Relaxed structures from a DFT study of these cases:
- bulk wurtzite GaN; stress-free
- bulk rock-salt TiN; stress-free
- a shorted capacitor of wurtzite GaN (0001) between Ti-ended TiN(111) electrodes; 8 cation planes thick, rock-salt TiN strained to fit the film, abrupt single-domain model

They can include metastable forms, forms that only their symmetry keeps from distorting, and reference structures, such as a clean host or a free molecule. Many lattices were held, and may come from another functional. Learned potentials proposed many of the starting structures, and made any amorphous part.

A periodic stack of film and electrode (8 Ga, 11 N and 4 Ti atoms), relaxed in r2SCAN+rVV10 with its third lattice vector free:
23
Lattice="3.1813 0 0 -1.5906 2.7551 0 0.0093 0.0143 29.8161" pbc="T T T"
N 0.001 0.003 1.931
Ga 1.592 0.922 2.578
N 1.59 0.921 4.518
Ga 1.59 2.757 5.164
N 1.589 2.755 7.105
Ga 1.59 0.918 7.752
N 1.584 0.914 9.694
Ga 1.583 2.75 10.34
N 1.593 2.755 12.284
Ga 1.594 0.919 12.931
N 1.594 0.913 14.873
Ga 1.594 2.749 15.547
Ga -1.576 2.754 18.018
N 1.605 0.915 19.021
Ti 0.008 1.839 20.414
N 1.601 2.753 21.461
Ti 1.599 0.917 22.622
N 0.007 1.842 23.828
Ti 1.601 2.759 24.984
N 1.6 0.928 26.205
Ti 0.005 1.848 27.157
N 0.01 1.856 29.165
Ga 0.009 0.019 29.801
